Relaxed surfaces of CsAuHg2Si2Te6 (P2/c)

Miller indices refer to the conventional cell with roughly a = 8.8 Å, b = 11.1 Å, c = 9.3 Å, beta = 107.9°. A slab's termination, or an adsorbate's site, needn't be the most stable one. Unless it was free, the lattice is the bulk crystal's, which may come from another functional.

A (010) slab (2 Au, 2 Cs, 4 Hg, 4 Si and 12 Te atoms), relaxed in r2SCAN+rVV10:
24
Lattice="8.7563 0 0 -2.8601 8.8328 0 0 0 26.0282" pbc="T T F"
Te 1.395 0.995 8.214
Te 5.931 3.421 8.214
Hg 3.697 0.495 9.492
Hg 3.629 3.922 9.492
Te 1.146 4.716 10.079
Te 3.32 8.533 10.079
Si 6.861 2.146 10.197
Si 0.465 2.27 10.197
Cs -2.145 6.625 10.535
Au 3.663 2.208 12.084
Te 1.292 1.206 12.31
Te 6.034 3.21 12.31
Te -0.138 5.622 13.718
Te 4.604 7.627 13.718
Au 2.233 6.625 13.944
Cs -0.715 2.208 15.494
Si 5.431 6.562 15.831
Si -0.965 6.687 15.831
Te 2.576 0.3 15.949
Te 4.75 4.117 15.949
Hg 2.267 4.911 16.537
Hg 2.199 8.338 16.537
Te -0.035 5.411 17.814
Te 4.501 7.838 17.814

A (011) slab (4 Au, 4 Cs, 8 Hg, 8 Si and 24 Te atoms), relaxed in r2SCAN+rVV10:
48
Lattice="8.7563 0 0 -2.8601 14.1876 0 0 0 30.0302" pbc="T T F"
Cs 0.7 4.756 8.498
Te 2.623 1.529 9.228
Te 1.406 8.694 9.474
Te 6.233 6.514 9.578
Te 4.671 13.416 9.594
Hg 3.734 7.422 9.937
Au 4.92 2.193 10.252
Hg 2.219 13.317 10.671
Te 7.2 3.062 11.134
Te 5.965 10.259 11.195
Si 8.184 0.772 11.492
Si 1.809 0.864 11.51
Si 6.873 7.921 11.592
Si 0.472 7.937 11.708
Te -0.037 12.779 12.046
Te 1.258 5.596 12.159
Hg 3.653 9.691 12.398
Au 3.642 6.408 12.764
Te 2.648 2.444 13.339
Hg 4.938 1.039 13.455
Te 1.267 9.482 13.571
Te 5.99 6.932 13.712
Te 4.472 14.013 13.706
Cs 7.992 3.598 14.915
Cs -2.096 10.59 15.115
Te 1.424 0.174 16.324
Te -0.094 7.256 16.318
Te 4.629 4.706 16.459
Hg 0.959 13.149 16.575
Te 3.248 11.743 16.691
Au 2.255 7.78 17.266
Hg 2.243 4.497 17.632
Te 4.638 8.591 17.871
Te 5.933 1.408 17.984
Si 5.424 6.251 18.322
Si -0.977 6.267 18.439
Si 4.087 13.323 18.521
Si -2.287 13.416 18.539
Te -0.069 3.929 18.836
Te -1.304 11.126 18.896
Hg 3.677 0.871 19.36
Au 0.976 11.994 19.778
Hg 2.162 6.766 20.093
Te 1.225 0.772 20.436
Te -0.337 7.674 20.453
Te 4.49 5.494 20.556
Te 3.273 12.659 20.802
Cs 5.196 9.432 21.532

A (021) slab (6 Au, 6 Cs, 12 Hg, 12 Si and 36 Te atoms), relaxed in r2SCAN+rVV10 with the first 40 atoms held:
72
Lattice="8.7563 0 0 3.0361 20.8649 0 0 0 32.7231" pbc="T T F"
Si 5.429 12.973 12.764
Si 7.793 13.068 12.823
Te 3.132 19.499 12.842
Te 1.386 6.496 12.89
Cs 0.715 2.487 12.955
Hg 3.717 5.346 13.58
Te 6.096 4.162 13.898
Te 5.94 8.285 14.014
Te 8.713 11.01 14.009
Te 8.556 15.132 14.125
Hg 2.179 13.948 14.443
Te 4.51 12.798 15.133
Cs 5.181 16.807 15.068
Si 6.859 6.227 15.2
Te 5.801 20.66 15.181
Si 9.223 6.321 15.259
Hg 3.609 8.162 15.35
Au 5.093 0.595 15.965
Te 10.562 18.384 16.168
Te 7.422 1.649 16.345
Te 1.334 4.259 16.378
Te 1.23 8.389 16.555
Au 3.663 5.313 16.758
Hg 8.184 18.611 17.373
Te 5.992 6.112 17.543
Si 4.933 20.546 17.524
Si 11.325 20.452 17.464
Te 7.282 13.975 17.59
Cs 6.611 9.965 17.655
Hg 9.614 12.825 18.28
Te 3.236 11.641 18.599
Te 3.08 15.763 18.714
Te 5.852 18.488 18.709
Te 2.66 1.746 18.825
Hg 5.039 0.562 19.143
Cs 8.041 3.421 19.768
Te 10.406 20.277 19.833
Te 8.661 7.274 19.881
Si 3.999 13.705 19.9
Si 6.363 13.799 19.959
Te 7.226 19.612 8.158
Cs 6.554 15.655 8.612
Te 3.314 17.715 9.062
Hg 9.559 18.643 9.066
Te 8.784 0.95 9.408
Te 8.612 13.017 10.454
Si 3.97 19.704 10.481
Si 6.325 19.77 10.523
Hg 6.477 0.707 10.742
Au 2.156 13.949 11.207
Te 4.718 10.893 11.507
Te 3.991 1.073 11.626
Te 4.45 15.04 11.701
Te 7.151 17.766 11.795
Au 9.521 18.754 12.113
Hg 2.283 11.095 12.636
Hg 9.509 15.678 20.087
Au 2.271 8.019 20.61
Te 4.641 9.006 20.928
Te 7.343 11.733 21.022
Te 4.765 4.835 21.097
Te 7.074 15.879 21.216
Au 9.637 12.824 21.517
Hg 2.279 5.201 21.981
Si 5.467 7.003 22.2
Si 7.823 7.069 22.242
Te 3.18 13.756 22.27
Te 8.729 4.958 23.315
Hg 2.234 8.13 23.657
Te 8.478 9.058 23.661
Cs 5.239 11.117 24.111
Te 4.567 7.161 24.565

A (001) slab (4 Au, 4 Cs, 8 Hg, 8 Si and 24 Te atoms), relaxed in r2SCAN+rVV10:
48
Lattice="8.7563 0 0 0 11.1027 0 0 0 34.621" pbc="T T F"
Te 6.236 8.655 8.137
Hg 3.733 9.165 8.943
Te 1.243 6.359 9.36
Te 1.442 10.428 9.626
Au 3.579 6.508 10.485
Cs 8.087 3.022 10.604
Si 6.848 8.4 10.571
Si 0.458 8.334 10.679
Te 5.912 6.304 11.6
Te 5.991 10.421 11.867
Hg 3.599 9.293 12.328
Te 4.712 2.902 12.651
Te 1.257 8.25 13.103
Hg 2.32 2.016 13.473
Te 8.741 0.788 14.007
Te 8.627 4.906 13.985
Si 5.436 2.855 15.087
Au 2.207 4.677 15.085
Cs 6.589 8.146 15.053
Si 7.801 2.856 15.165
Te 4.529 0.736 16.172
Te 4.514 4.878 16.243
Hg 2.196 1.912 16.786
Te 3.215 8.274 17.025
Te 8.577 2.829 17.596
Hg 0.84 9.191 17.835
Te 7.278 6.225 18.378
Te 7.263 10.366 18.449
Au 0.829 6.426 19.536
Si 3.991 8.247 19.456
Si 6.356 8.248 19.534
Cs 5.204 2.957 19.568
Te 3.165 6.197 20.636
Te 3.052 10.315 20.614
Hg 0.716 9.087 21.148
Te 1.779 2.852 21.518
Te 7.08 8.2 21.97
Hg 8.194 1.809 22.293
Te 5.802 0.681 22.754
Te 5.88 4.798 23.021
Si 2.578 2.768 23.942
Cs 3.705 8.081 24.017
Si 4.944 2.703 24.05
Au 8.213 4.594 24.136
Te 1.594 0.675 24.995
Te 1.793 4.744 25.261
Hg 8.059 1.938 25.679
Te 5.557 2.447 26.484

A (012) slab (6 Au, 6 Cs, 12 Hg, 12 Si and 36 Te atoms), relaxed in r2SCAN+rVV10 with the first 34 atoms held:
72
Lattice="8.7563 0 0 -2.8601 23.8976 0 0 0 31.3124" pbc="T T F"
Cs -2.145 20.372 12.63
Te 5.94 10.847 12.803
Te -0.096 16.886 12.839
Au 3.663 6.829 13.264
Hg 2.287 13.937 13.4
Hg 3.609 9.96 13.809
Au 2.233 17.068 13.944
Te 5.992 7.011 14.37
Te -0.044 13.05 14.406
Te 3.236 21.168 14.38
Cs 8.041 3.525 14.579
Si 5.429 15.37 14.56
Si -0.963 15.412 14.664
Hg 0.857 22.312 14.822
Te 1.23 9.432 14.915
Te 4.562 17.695 14.873
Te -1.474 23.648 14.944
Te 4.666 4.149 16.397
Te 4.51 13.831 16.369
Te -1.526 19.784 16.44
Hg 2.179 15.167 16.491
Si 3.999 22.067 16.649
Cs 6.611 10.056 16.734
Si -2.393 22.108 16.753
Te 5.94 0.531 16.906
Te -0.096 6.57 16.943
Te -0.2 16.311 16.932
Au 0.803 20.41 17.368
Hg 2.287 3.621 17.504
Hg 0.749 23.541 17.912
Au 2.233 6.752 18.048
Te -0.044 2.734 18.51
Te 3.132 20.593 18.473
Cs 5.181 17.106 18.682
Te 7.651 0.451 8.311
Te 2.723 2.915 8.518
Cs 0.833 6.332 8.678
Hg 5.162 0.223 9.279
Au 5.03 3.291 9.653
Te 6.222 7.627 10.255
Te 0.009 23.227 10.406
Si 8.277 1.608 10.467
Si 1.892 1.673 10.533
Te 7.334 3.935 10.656
Te 1.41 9.876 10.743
Hg 3.759 8.557 10.782
Te 4.712 14.4 12.335
Te 7.418 0.23 12.424
Hg 5.028 1.453 12.43
Te 1.301 6.148 12.433
Si 6.87 8.498 12.554
Te 2.689 2.733 12.71
Si 0.471 8.504 12.666
Si 5.425 5.077 18.647
Te 3.207 10.848 18.603
Si 7.783 5.083 18.758
Te 4.596 7.433 18.88
Hg 0.868 12.128 18.882
Te -1.521 13.351 18.888
Te -1.675 23.078 18.977
Hg 2.138 5.024 20.53
Te 4.486 3.705 20.569
Te 7.318 9.646 20.656
Si 4.005 11.908 20.78
Si 6.375 11.973 20.845
Te 3.027 14.252 20.907
Te -0.326 5.954 21.058
Au 0.866 10.29 21.66
Hg 0.734 13.358 22.033
Cs 5.063 7.249 22.635
Te 3.173 10.667 22.795
Te 7.002 13.131 23.001

A (100) slab (4 Au, 4 Cs, 8 Hg, 8 Si and 24 Te atoms), relaxed in r2SCAN+rVV10 with the first 20 atoms held:
48
Lattice="9.2843 0 0 0 11.1027 0 0 0 31.8991" pbc="T T F"
Hg 2.571 1.923 12.816
Hg 7.213 9.179 12.816
Te 7.133 2.823 13.901
Te 2.49 8.28 13.901
Te 1.276 0.727 14.847
Te 5.918 10.375 14.847
Te 1.296 4.871 14.908
Te 5.938 6.232 14.908
Si 9.219 2.826 15.379
Si 4.577 8.277 15.379
Cs 4.266 2.916 16.52
Cs 8.908 8.187 16.52
Si 8.597 2.826 17.662
Si 3.955 8.277 17.662
Te 7.235 4.871 18.133
Te 2.593 6.232 18.133
Te 7.256 0.727 18.194
Te 2.614 10.375 18.194
Te 1.399 2.823 19.14
Te 6.041 8.28 19.14
Cs 6.992 2.804 8.679
Cs 2.35 8.299 8.679
Si 2.521 2.826 9.21
Si 7.163 8.277 9.21
Te 0.887 4.773 9.712
Te 5.529 6.33 9.712
Te 1 0.818 9.951
Te 5.642 10.284 9.951
Te 4.266 3.105 11.19
Te 8.909 7.997 11.19
Hg 8.742 1.859 11.934
Hg 4.1 9.244 11.934
Au 0.956 4.684 12.316
Au 5.598 6.418 12.316
Hg 5.568 1.359 20.111
Hg 0.926 9.744 20.111
Au 6.935 5.106 20.721
Au 2.293 5.997 20.721
Hg 0.154 3.526 21.457
Hg 4.796 7.576 21.457
Te 3.884 2.55 21.826
Te 8.526 8.552 21.826
Si 6.07 3.568 22.378
Si 1.427 7.535 22.378
Te 7.748 1.883 22.947
Te 3.106 9.22 22.947
Te 1.644 5.25 23.31
Te 6.286 5.852 23.31

A (012) slab (6 Au, 6 Cs, 12 Hg, 12 Si and 36 Te atoms), relaxed in r2SCAN+rVV10 with the first 30 atoms held:
72
Lattice="8.7563 0 0 -2.8601 23.8976 0 0 0 31.2426" pbc="T T F"
Hg 0.857 22.312 12.735
Te 4.562 17.695 12.786
Te -1.474 23.648 12.857
Te 4.666 4.149 14.311
Te 4.51 13.831 14.282
Hg 2.179 15.167 14.404
Te -1.526 19.784 14.353
Cs 6.611 10.056 14.647
Si 3.999 22.067 14.562
Si -2.393 22.108 14.666
Te 5.94 0.531 14.82
Te -0.2 16.311 14.845
Te -0.096 6.57 14.856
Au 0.803 20.41 15.281
Hg 2.287 3.621 15.417
Hg 0.749 23.541 15.826
Au 2.233 6.752 15.961
Te -0.044 2.734 16.423
Te 3.236 10.852 16.397
Te 3.132 20.593 16.387
Si 5.429 5.054 16.577
Cs 5.181 17.106 16.596
Si 7.793 5.095 16.68
Hg 0.857 11.996 16.839
Te 4.562 7.379 16.89
Te -1.63 23.013 16.932
Te -1.474 13.331 16.96
Te 4.51 3.515 18.386
Hg 2.179 4.85 18.508
Te 7.231 9.467 18.456
Te 6.291 7.584 8.159
Hg 3.794 8.415 8.662
Te 1.53 9.865 8.796
Te 1.269 6.031 10.194
Te 4.77 14.429 10.207
Si 6.898 8.434 10.453
Si 0.513 8.392 10.584
Cs -2.116 20.033 10.603
Te -0.082 16.785 10.663
Te 6.029 10.804 10.794
Au 3.61 6.613 11.153
Hg 2.333 13.961 11.224
Hg 3.648 9.963 11.695
Au 2.223 17.107 11.822
Te 3.287 21.286 12.243
Te 5.934 6.948 12.252
Te 0.055 13.064 12.348
Cs 8.03 3.588 12.428
Si 5.446 15.351 12.46
Si -0.935 15.393 12.568
Te 1.307 9.307 12.838
Te 1.729 17.856 18.404
Si 3.971 11.769 18.675
Si 6.346 11.811 18.783
Cs 3.762 23.575 18.815
Te 2.982 14.099 18.895
Te -0.251 5.876 19
Te 5.859 20.214 18.991
Au 0.813 10.055 19.421
Hg -0.612 17.2 19.548
Hg 0.703 13.202 20.019
Au -0.574 20.549 20.089
Te 5.763 16.359 20.449
Cs 5.152 7.129 20.64
Te 3.118 10.377 20.58
Si 2.523 18.771 20.659
Si 4.894 18.728 20.789
Te 7.023 12.733 21.035
Te 1.767 21.132 21.049
Te 1.506 17.297 22.447
Hg -0.758 18.747 22.581
Te 5.501 19.579 23.083

A (11-2) slab (6 Au, 6 Cs, 12 Hg, 12 Si and 36 Te atoms), relaxed in r2SCAN+rVV10 with the first 30 atoms held:
72
Lattice="14.1401 0 0 -5.0665 14.5046 0 0 0 28.9633" pbc="T T F"
Te 3.765 0.916 12.377
Hg 2.859 5.459 12.365
Hg -0.979 7.189 12.411
Te -1.885 11.733 12.4
Te 8.757 13.085 12.403
Te 2.196 14.068 12.373
Au -3.139 9.499 12.735
Si 1.623 2.08 12.933
Te 9.371 7.499 12.89
Cs 5.498 8.518 13.488
Hg 6.578 12.552 13.862
Si 0.159 0.54 13.975
Te 1.336 9.642 13.957
Te 12.082 1.675 14.505
Te 8.505 3.152 14.461
Te 2.093 4.043 14.502
Te -1.484 5.52 14.458
Si 10.439 6.655 14.988
Te 4.195 12.057 15.007
Hg -1.047 9.147 15.101
Cs 0.034 13.181 15.476
Si 8.975 5.115 16.03
Te -3.84 14.2 16.073
Au 8.671 12.201 16.228
Hg 11.577 0.006 16.552
Hg 7.738 1.736 16.598
Te 6.833 6.279 16.586
Te 3.335 7.631 16.59
Te 10.914 8.615 16.56
Te 7.416 9.967 16.564
Te 9.053 5.893 7.963
Te 5.426 3.874 8.255
Au 3.593 13.486 8.321
Te 1.114 12.725 8.5
Te 6.099 13.976 8.922
Si 7.422 7.186 9.054
Cs -2.815 13.722 9.273
Te 8.093 9.489 9.634
Hg 3.179 3.369 9.674
Si 5.65 5.83 9.829
Hg 5.969 11.27 9.804
Te 3.361 6.864 10.169
Te -0.134 8.587 10.277
Te 0.681 2.845 10.694
Si 1.776 12.051 10.814
Te 3.634 10.388 10.88
Hg 4.507 14.21 11.076
Cs 10.44 4.09 11.162
Si 0.247 10.558 11.834
Te 6.659 5.148 12.031
Au 5.053 3.135 12.146
Au 5.545 4.06 16.817
Te 3.939 2.047 16.932
Si 5.285 11.142 17.129
Cs 0.157 3.106 17.801
Hg 1.024 7.49 17.887
Si 3.755 9.649 18.149
Te 1.897 11.311 18.083
Te 9.917 4.35 18.269
Te 5.666 13.113 18.686
Te 7.236 0.331 18.795
Si 4.948 1.365 19.134
Hg -0.438 10.43 19.159
Hg 7.419 3.827 19.289
Te -2.562 12.21 19.329
Cs 8.346 7.978 19.69
Si 3.175 0.009 19.909
Te -0.568 7.724 20.042
Te 4.417 8.975 20.463
Au 1.938 8.214 20.643
Te 5.172 3.321 20.708
Te 1.545 1.302 21.001

A (20-1) slab (6 Au, 6 Cs, 12 Hg, 12 Si and 36 Te atoms), relaxed in r2SCAN+rVV10 with the first 26 atoms held:
72
Lattice="11.1027 0 0 0 17.9246 0 0 0 29.171" pbc="T T F"
Si 8.277 2.31 12.351
Si 2.826 15.614 12.505
Te 2.823 13.08 12.844
Hg 9.179 9.388 13.172
Te 0.727 5.48 13.414
Cs 2.916 2.055 13.507
Te 4.871 5.434 13.459
Au 6.471 11.017 13.507
Te 0.727 16.554 13.599
Te 4.871 16.601 13.555
Hg 9.179 12.647 13.842
Te 2.823 8.955 14.17
Si 2.826 6.421 14.509
Si 8.277 1.8 14.662
Te 8.28 17.19 15.001
Hg 1.923 13.498 15.329
Te 6.232 9.544 15.616
Te 10.375 9.591 15.572
Te 6.232 2.787 15.712
Cs 8.187 6.166 15.664
Au 4.631 15.128 15.664
Te 10.375 2.74 15.757
Hg 1.923 16.758 15.999
Te 8.28 13.065 16.327
Si 8.277 10.531 16.666
Si 2.826 5.91 16.82
Te 6.216 6.034 7.218
Te 2.672 4.35 8.556
Hg 9.109 2.756 8.806
Si 4.303 6.41 8.773
Te 2.902 8.551 8.803
Cs 2.16 12.305 9.031
Te 4.863 14.926 9.046
Te 0.767 16.259 9.206
Hg 7.286 4.916 9.461
Te 2.609 0.566 9.706
Au 4.468 3.02 10.023
Si 3.05 16.068 10.222
Te 7.95 8.679 10.822
Te 6.245 1.393 11.028
Hg 1.724 5.046 10.988
Au 4.74 6.07 10.987
Cs 8.132 15.967 11.14
Si 7.657 11.097 11.309
Te 9.933 12.283 11.31
Te 5.796 12.656 11.289
Te 10.298 1.282 11.429
Hg 3.16 8.566 11.509
Te 8.303 4.851 11.991
Te 2.8 3.37 17.18
Te 0.805 6.938 17.742
Hg 7.942 17.579 17.662
Te 5.307 13.489 17.882
Te 1.17 13.862 17.861
Si 3.445 15.048 17.862
Cs 2.971 10.178 18.031
Te 4.858 6.828 18.143
Au 6.363 2.151 18.184
Hg 9.379 3.175 18.183
Te 3.153 17.467 18.349
Si 8.053 10.077 18.949
Au 6.634 5.201 19.148
Te 8.493 7.655 19.465
Hg 3.817 3.304 19.71
Te 10.336 9.886 19.965
Te 6.239 11.219 20.125
Cs 8.943 13.841 20.14
Si 6.799 1.811 20.398
Hg 1.993 5.464 20.365
Te 8.201 17.595 20.368
Te 8.431 3.871 20.615
Te 4.887 2.186 21.953

A (11-1) slab (6 Au, 6 Cs, 12 Hg, 12 Si and 36 Te atoms), relaxed in r2SCAN+rVV10 with the first 12 atoms held:
72
Lattice="10.6199 0 0 -4.8615 13.2781 0 0 0 34.7006" pbc="T T F"
Hg 5.223 10.424 16.267
Au 0.991 2.415 16.527
Hg 2.344 5.211 17.202
Te 3.194 1.486 17.507
Cs 6.301 3.85 17.468
Te 6.013 8.176 17.514
Te -1.151 6.397 17.575
Cs -1.44 10.723 17.621
Te 1.667 13.087 17.582
Hg 2.517 9.362 17.887
Au 3.87 12.158 18.562
Hg -0.362 4.148 18.822
Te 4.33 11.857 8.313
Te -2.522 10.074 8.642
Te 5.433 3.204 8.903
Te 4.775 7.664 9.169
Si 5.61 10.031 9.244
Te 2.641 0.339 9.486
Hg 5.743 0.707 9.93
Si 3.339 2.656 10.121
Au 6.827 6.684 10.404
Hg -2.086 9.079 11.072
Te 1.762 4.184 11.192
Cs 9.368 1.531 11.352
Te -1.662 5.52 11.358
Cs 1.801 8.101 11.51
Te 1.597 11.999 11.562
Te 5.316 10.825 11.675
Hg -2.867 12.378 11.882
Au 3.829 3.051 12.452
Hg 5.805 8.619 13.199
Te 6.004 2.305 13.65
Si -2.125 6.381 13.664
Te -1.565 8.853 13.725
Si 0.73 13.097 13.672
Te 6.028 6.107 14.235
Te -1.684 12.675 14.317
Te 1.71 5.778 14.67
Te 4.648 12.633 14.854
Te 9.39 2.908 15.298
Si -0.743 5.356 15.271
Te 1.824 9.643 15.309
Si 2.172 12.173 15.322
Si 2.728 2.435 19.787
Te 3.107 4.962 19.763
Si 5.613 9.193 19.814
Te 6.098 11.645 19.783
Te 0.275 2.109 20.458
Te 3.157 8.846 20.453
Te 6.58 1.866 20.677
Te -1.088 8.678 20.676
Te 6.774 5.57 21.166
Si 7.111 8.099 21.303
Te -1.063 12.244 21.29
Si 4.165 1.445 21.395
Hg -0.261 6.428 21.805
Au 0.93 11.524 22.765
Hg 7.576 1.78 23.16
Cs 3.6 6.421 23.508
Te 3.663 2.397 23.648
Te 0.029 4.495 23.614
Te 6.728 8.899 23.647
Cs -4.228 12.801 23.55
Hg 7.307 5.041 23.757
Te 2.832 10.674 24.281
Au -1.448 8.325 24.384
Hg 5.144 0.275 24.89
Si -0.66 6.212 25.393
Te 8.449 1.257 25.601
Te 0.886 8.162 25.621
Si 2.117 12.403 26.164
Te 7.825 5.369 26.386

A (21-2) slab (8 Au, 8 Cs, 16 Hg, 16 Si and 48 Te atoms), relaxed in r2SCAN+rVV10 with the first 34 atoms held:
96
Lattice="10.6199 0 0 -4.8615 23.3692 0 0 0 30.1092" pbc="T T F"
Te 1.212 16.466 12.645
Te -3.145 20.047 12.665
Hg 5.223 1.562 13.004
Te 8.953 6.075 13.07
Si 0.737 14.099 13.301
Si 5.022 19.82 13.349
Te 1.667 4.475 13.579
Hg 5.397 8.988 13.646
Te -1.716 13.872 13.984
Te 4.546 17.453 14.004
Cs 9.18 2.203 14.233
Te -1.728 10.019 14.34
Te 4.595 13.727 14.425
Hg 2.517 0.958 14.844
Au 3.87 3.833 14.768
Te 1.151 23.085 14.793
Si 8.478 7.594 14.999
Si 2.142 13.506 15.11
Au 6.75 17.266 15.341
Hg -2.517 20.141 15.265
Te 4.607 21.383 15.316
Te 6.025 7.372 15.684
Te 1.728 11.081 15.769
Cs 1.44 18.897 15.876
Te 6.073 3.646 16.105
Te 1.716 7.228 16.125
Hg 5.223 12.112 16.464
Te -1.667 16.625 16.53
Si 5.598 1.28 16.761
Si -0.737 7 16.809
Te 1.667 15.025 17.04
Hg 5.397 19.538 17.106
Te 3.145 1.052 17.444
Te 9.408 4.634 17.464
Te 1.62 1.777 7.897
Te 5.855 0.064 8.163
Te 3.99 10.825 8.234
Au 2.549 21.335 8.38
Cs -3.446 21.623 9.136
Te 7.854 9.414 9.153
Te 6.953 13.459 9.246
Si -2.085 15.315 9.434
Te 4.027 19.427 9.353
Te -2.831 17.627 9.544
Hg 7.913 1.226 9.622
Si 5.376 9.57 9.734
Si 0.911 2.839 9.86
Hg -0.03 14.112 9.952
Te 9.23 3.568 10.336
Cs 4.21 15.609 10.534
Hg 0.619 22.184 10.538
Te 4.573 7.301 10.559
Te 4.875 3.364 11.017
Au -0.956 16.835 11.238
Te 1.577 12.566 11.437
Si 2.436 3.087 11.639
Si 3.6 20.549 11.58
Te 4.292 22.939 11.557
Hg 8.317 9.374 11.767
Au 6.728 6.752 11.89
Te 5.087 11.009 11.883
Hg 7.447 12.714 11.95
Te 2.097 0.6 12.222
Te 1.127 20.224 12.27
Cs 1.456 8.563 12.381
Cs -1.456 12.537 17.728
Te 9.493 0.876 17.839
Te -2.097 20.5 17.887
Hg 3.172 8.385 18.16
Te 5.533 10.091 18.227
Au 3.892 14.348 18.219
Hg 2.303 11.725 18.342
Si 7.02 0.55 18.529
Si -2.436 18.012 18.47
Te 1.467 21.53 18.553
Te -1.577 8.533 18.672
Au 0.956 4.264 18.872
Te 5.745 17.735 19.092
Cs 6.41 5.491 19.575
Te 6.047 13.799 19.55
Hg 5.139 22.284 19.572
Te 1.39 17.531 19.773
Hg 0.03 6.988 20.157
Si -0.911 18.26 20.249
Si 5.243 11.529 20.376
Hg 2.707 19.874 20.488
Te 2.831 3.473 20.565
Si 2.085 5.784 20.675
Te 6.593 1.673 20.756
Te 3.667 7.641 20.863
Te 2.766 11.685 20.956
Cs -1.415 22.845 20.973
Au 3.209 23.133 21.729
Te 6.63 10.274 21.875
Te 4.764 21.036 21.946
Te -1.62 19.322 22.212

A (21-2) slab (12 Au, 12 Cs, 24 Hg, 24 Si and 72 Te atoms), relaxed in r2SCAN+rVV10 with the first 34 atoms held:
144
Lattice="10.6199 0 0 -4.8615 23.3692 0 0 0 37.0293" pbc="T T F"
Te 6.073 3.646 16.105
Te 1.716 7.228 16.125
Hg 5.223 12.112 16.464
Te -1.667 16.625 16.53
Si 5.598 1.28 16.761
Si -0.737 7 16.809
Te 1.667 15.025 17.04
Hg 5.397 19.538 17.106
Te 3.145 1.052 17.444
Te 9.408 4.634 17.464
Cs -1.44 12.753 17.693
Te -1.728 20.569 17.8
Te 9.457 0.908 17.885
Au 3.87 14.383 18.228
Te 6.013 10.266 18.253
Hg 2.517 11.508 18.304
Si -2.142 18.144 18.459
Si 7.004 0.686 18.57
Hg 2.344 7.322 18.725
Au 0.991 4.447 18.801
Te -1.151 8.564 18.776
Te 6.025 17.922 19.144
Te 1.728 21.631 19.229
Cs 6.301 6.077 19.336
Te 6.073 14.196 19.565
Te 1.716 17.778 19.585
Hg 5.223 22.662 19.924
Te 3.194 3.805 19.99
Si 5.598 11.83 20.221
Si -0.737 17.55 20.269
Te 6.529 2.205 20.5
Hg -0.362 6.718 20.566
Te 3.145 11.602 20.904
Te -1.212 15.184 20.924
Te 2.456 1.721 7.782
Te 6.43 0.505 8.39
Au 3.084 21.737 8.418
Te 3.375 10.832 8.64
Te -1.875 17.802 8.808
Te 4.515 19.699 9.18
Cs -2.834 21.63 9.235
Si 1.747 2.882 9.693
Te 7.579 10.562 9.651
Hg 8.728 1.234 9.793
Cs 2.312 16.578 9.866
Si -2.457 15.757 10.004
Si 5.058 9.905 10.065
Te -0.541 3.64 10.188
Te 4.796 7.409 10.247
Hg -0.752 14.048 10.301
Hg 1.08 22.43 10.627
Te 5.966 15.045 10.668
Te 5.739 3.8 11.125
Te 1.411 12.803 11.309
Si 3.197 3.418 11.46
Au -1.442 17.421 11.526
Si 4.04 20.612 11.482
Hg 7.261 12.567 11.649
Te 4.954 22.93 11.747
Au 6.694 6.423 11.766
Cs 1.454 8.786 11.926
Hg 7.825 8.882 11.857
Te 2.872 0.937 12.035
Te 1.567 20.277 12.147
Te 4.662 11.139 12.297
Te -2.805 19.748 12.607
Te 2.06 4.848 13.144
Te 8.914 5.86 13.135
Te 0.504 16.583 13.157
Si 5.277 19.638 13.243
Hg 6.039 2.156 13.271
Si 0.477 14.043 13.337
Te -1.966 13.551 13.886
Te 4.524 17.379 13.934
Hg 5.492 9.406 14.161
Cs 9.869 2.359 14.333
Te -1.776 9.857 14.286
Te 4.522 13.865 14.538
Hg 2.961 1.16 14.744
Au 3.939 4.097 14.742
Te 1.321 23.226 14.754
Si 8.451 7.486 15.007
Si 2.037 13.518 15.097
Te 4.952 21.328 15.144
Au 6.709 17.163 15.34
Hg -2.39 19.859 15.273
Te 5.996 7.26 15.687
Te 1.689 11.082 15.771
Cs 1.562 19.025 15.933
Cs -1.562 23.175 21.096
Te 3.172 7.748 21.259
Te -1.135 11.57 21.343
Au 8.773 1.667 21.689
Hg 2.39 22.34 21.756
Si 2.825 5.312 21.932
Te 5.668 20.871 21.885
Si 7.031 11.344 22.023
Au 0.923 14.733 22.287
Hg 1.9 17.67 22.286
Te -1.321 18.973 22.275
Te 0.339 4.965 22.492
Te 6.638 8.972 22.744
Cs 5.613 16.471 22.696
Hg -0.631 9.424 22.868
Te 0.337 1.451 23.096
Te 6.828 5.279 23.143
Si 4.384 4.787 23.692
Hg -1.178 16.674 23.758
Si 5.343 22.561 23.786
Te 4.357 2.247 23.872
Te 6.568 12.97 23.894
Te 2.801 13.982 23.885
Te 2.805 22.451 24.422
Te 0.199 7.691 24.732
Te -1.567 21.922 24.882
Te 1.99 17.893 24.994
Cs 3.407 10.044 25.104
Hg 7.657 9.948 25.172
Au -1.832 12.407 25.264
Te 5.665 19.269 25.282
Hg 8.221 6.263 25.381
Au 6.304 1.409 25.504
Si -4.04 21.587 25.548
Si 1.664 15.412 25.569
Te 3.451 6.026 25.72
Te -0.878 15.03 25.904
Te 9.515 3.785 26.362
Hg -1.08 19.769 26.402
Hg 5.614 4.782 26.728
Te 0.065 11.421 26.782
Te 5.402 15.19 26.842
Si 7.319 3.073 27.026
Si -0.197 8.925 26.964
Cs 2.549 2.252 27.163
Hg 6.753 17.596 27.236
Si 3.114 15.948 27.336
Te 7.903 8.268 27.379
Cs 2.834 20.57 27.794
Te -4.515 22.501 27.849
Te 6.737 1.028 28.221
Te 1.487 7.998 28.389
Te -1.568 18.325 28.64
Au -3.084 20.462 28.611
Te 2.406 17.109 29.247
